Relaxed crystal structures

CaGd2O4 (Fd-3m), relaxed in r2SCAN:
{"group": "Fd-3m", "origin": 2, "cell": {"a": 9.734}, "sites": [["Ca", "8a", 0.125, 0.125, 0.125], ["Gd", "16d", 0.5, 0.5, 0.5], ["O", "32e", 0.262, 0.262, 0.262]]}

Ca3GdSb3 (P213), relaxed in r2SCAN:
{"group": "P2_13", "cell": {"a": 9.437}, "sites": [["Gd", "4a", 0.0704, 0.0704, 0.0704], ["Ca", "4a", 0.3251, 0.3251, 0.3251], ["Ca", "4a", 0.5684, 0.5684, 0.5684], ["Ca", "4a", 0.822, 0.822, 0.822], ["Sb", "12b", 0.3701, 0.0003, 0.2541]]}

Ca3GdSbTe3 (Pm-3m), relaxed in r2SCAN:
{"group": "Pm-3m", "cell": {"a": 6.346}, "sites": [["Gd", "1a", 0, 0, 0], ["Ca", "3c", 0, 0.5, 0.5], ["Te", "3d", 0.5, 0, 0], ["Sb", "1b", 0.5, 0.5, 0.5]]}

Ca4Gd3I17 (Cm), relaxed in r2SCAN:
{"group": "Cm", "cell": {"a": 23.332, "b": 13.481, "c": 8.882, "beta": 125.4}, "sites": [["Gd", "2a", 0, 0, 0], ["Gd", "2a", 0.3409, 0, 0.0021], ["Gd", "2a", 0.6852, 0, 0.0432], ["Ca", "4b", 0.1608, 0.1689, -0.0076], ["Ca", "4b", 0.8398, 0.1749, 0.0017], ["I", "2a", 0.1633, 0, 0.2454], ["I", "4b", -0.0001, 0.1598, 0.2423], ["I", "2a", 0.8354, 0, 0.7554], ["I", "4b", 0.9996, 0.1598, 0.7559], ["I", "2a", 0.4917, 0, 0.2603], ["I", "4b", 0.3278, 0.164, 0.2378], ["I", "2a", 0.1711, 0, 0.7649], ["I", "4b", 0.325, 0.162, 0.7436], ["I", "2a", 0.8408, 0, 0.2576], ["I", "4b", 0.6615, 0.1591, 0.2313], ["I", "4b", 0.6692, 0.1555, 0.7653]]}

Ca4Gd3I17 (P1), relaxed in r2SCAN:
{"group": "P1", "cell": {"a": 13.443, "b": 13.449, "c": 8.562, "alpha": 73.69, "beta": 104.39, "gamma": 60.09}, "sites": [["Gd", "1a", 0, 0, 0], ["Gd", "1a", 0.3425, 0.3422, 0.0001], ["Gd", "1a", 0.6943, 0.6559, 0.0569], ["Ca", "1a", 0.9944, 0.3306, 1.0016], ["Ca", "1a", 0.331, 0.9945, 0.9997], ["Ca", "1a", 0.6655, 0.0155, -0.0012], ["Ca", "1a", 0.0172, 0.6635, 0.0063], ["I", "1a", 0.1928, 0.0219, 0.2529], ["I", "1a", 0.8661, 0.0241, 0.2417], ["I", "1a", 0.1879, 0.7041, 0.2435], ["I", "1a", 0.8107, 0.9715, 0.7566], ["I", "1a", 0.816, 0.2967, 0.761], ["I", "1a", 0.1355, 0.9776, 0.7593], ["I", "1a", 0.5209, 0.3524, 0.2479], ["I", "1a", 0.1934, 0.3567, 0.2407], ["I", "1a", 0.52, 0.0311, 0.2392], ["I", "1a", 0.1463, 0.302, 0.7694], ["I", "1a", 0.1344, 0.6328, 0.7455], ["I", "1a", 0.457, 0.3074, 0.7399], ["I", "1a", 0.8708, 0.6959, 0.2632], ["I", "1a", 0.5321, 0.6892, 0.2455], ["I", "1a", 0.8527, 0.368, 0.2443], ["I", "1a", 0.4903, 0.9517, 0.7724], ["I", "1a", 0.8006, 0.643, 0.7745]]}

CaGdI5 (P1), relaxed in r2SCAN:
{"group": "P1", "cell": {"a": 8.169, "b": 8.189, "c": 8.181, "alpha": 69.02, "beta": 95.69, "gamma": 58.58}, "sites": [["Gd", "1a", 0, 0, 0], ["Ca", "1a", 0.6091, 0.7928, -0.0127], ["I", "1a", 0.3858, 0.882, 0.2564], ["I", "1a", 0.1875, 1.0032, 0.7036], ["I", "1a", 0.6213, 0.1513, 0.7089], ["I", "1a", 1.0489, 0.596, 0.2355], ["I", "1a", 0.7348, 0.3267, 0.1162]]}

Ca4Gd3At17 (P1), relaxed in r2SCAN:
{"group": "P1", "cell": {"a": 13.698, "b": 13.699, "c": 8.741, "alpha": 73.95, "beta": 104.46, "gamma": 60.03}, "sites": [["Gd", "1a", 0, 0, 0], ["Gd", "1a", 0.3428, 0.3422, 0.0005], ["Gd", "1a", 0.6947, 0.6577, 0.0539], ["Ca", "1a", 0.9944, 0.3308, 0.0004], ["Ca", "1a", 0.3309, 0.9946, 0.9997], ["Ca", "1a", 0.6656, 0.0153, 0.9987], ["Ca", "1a", 0.0163, 0.6642, 0.0043], ["At", "1a", 0.1952, 0.0199, 0.26], ["At", "1a", 0.8665, 0.0258, 0.247], ["At", "1a", 0.1925, 0.7011, 0.2478], ["At", "1a", 0.8079, 0.9747, 0.748], ["At", "1a", 0.811, 0.2994, 0.755], ["At", "1a", 0.1344, 0.9769, 0.7531], ["At", "1a", 0.5236, 0.353, 0.2519], ["At", "1a", 0.1957, 0.3551, 0.2474], ["At", "1a", 0.5227, 0.029, 0.2466], ["At", "1a", 0.1444, 0.3045, 0.7615], ["At", "1a", 0.1358, 0.6361, 0.7412], ["At", "1a", 0.4578, 0.3106, 0.7357], ["At", "1a", 0.8741, 0.6946, 0.27], ["At", "1a", 0.5317, 0.6863, 0.2461], ["At", "1a", 0.8519, 0.3669, 0.2466], ["At", "1a", 0.4865, 0.9554, 0.7633], ["At", "1a", 0.7979, 0.6453, 0.7643]]}

Ca3GdBi3 (P213), relaxed in r2SCAN:
{"group": "P2_13", "cell": {"a": 9.607}, "sites": [["Gd", "4a", 0.0702, 0.0702, 0.0702], ["Ca", "4a", 0.3251, 0.3251, 0.3251], ["Ca", "4a", 0.5689, 0.5689, 0.5689], ["Ca", "4a", 0.8222, 0.8222, 0.8222], ["Bi", "12b", 0.3702, 0.0005, 0.2536]]}

Ca4Gd3At17 (C2/m), relaxed in r2SCAN:
{"group": "C2/m", "cell": {"a": 7.918, "b": 77.482, "c": 7.441, "beta": 90.05}, "sites": [["Gd", "4g", 0, 0.4708, 0], ["Gd", "4g", 0, 0.058, 0], ["Gd", "4g", 0, 0.1157, 0], ["Ca", "4g", 0, 0.355, 0], ["Ca", "4g", 0, 0.1757, 0], ["Ca", "4g", 0, 0.2947, 0], ["Ca", "4g", 0, 0.2351, 0], ["At", "4i", 0.3473, 0, 0.2475], ["At", "8j", 0.826, 0.0301, 0.2468], ["At", "8j", 0.3255, 0.0572, 0.2467], ["At", "8j", 0.8426, 0.0872, 0.2477], ["At", "8j", 0.3204, 0.117, 0.2471], ["At", "8j", 0.8364, 0.1455, 0.2513], ["At", "8j", 0.3347, 0.1756, 0.2487], ["At", "8j", 0.8344, 0.2053, 0.2516], ["At", "8j", 0.3342, 0.2352, 0.2507]]}

Ca4Gd3At17 (Cm), relaxed in r2SCAN:
{"group": "Cm", "cell": {"a": 23.753, "b": 13.719, "c": 9.108, "beta": 125.28}, "sites": [["Gd", "2a", 0, 0, 0], ["Gd", "2a", 0.3412, 0, 0.0015], ["Gd", "2a", 0.6862, 0, 0.0429], ["Ca", "4b", 0.1613, 0.1686, 0.9936], ["Ca", "4b", 0.8395, 0.1747, 0.0009], ["At", "2a", 0.1651, 0, 0.2525], ["At", "4b", 0.0017, 0.1622, 0.2465], ["At", "2a", 0.8337, 0, 0.7484], ["At", "4b", 0.9981, 0.1621, 0.7522], ["At", "2a", 0.4941, 0, 0.2587], ["At", "4b", 0.3302, 0.1638, 0.2452], ["At", "2a", 0.1697, 0, 0.7581], ["At", "4b", 0.3255, 0.1623, 0.7388], ["At", "2a", 0.8436, 0, 0.2648], ["At", "4b", 0.6611, 0.1587, 0.2345], ["At", "4b", 0.6669, 0.1559, 0.7575]]}
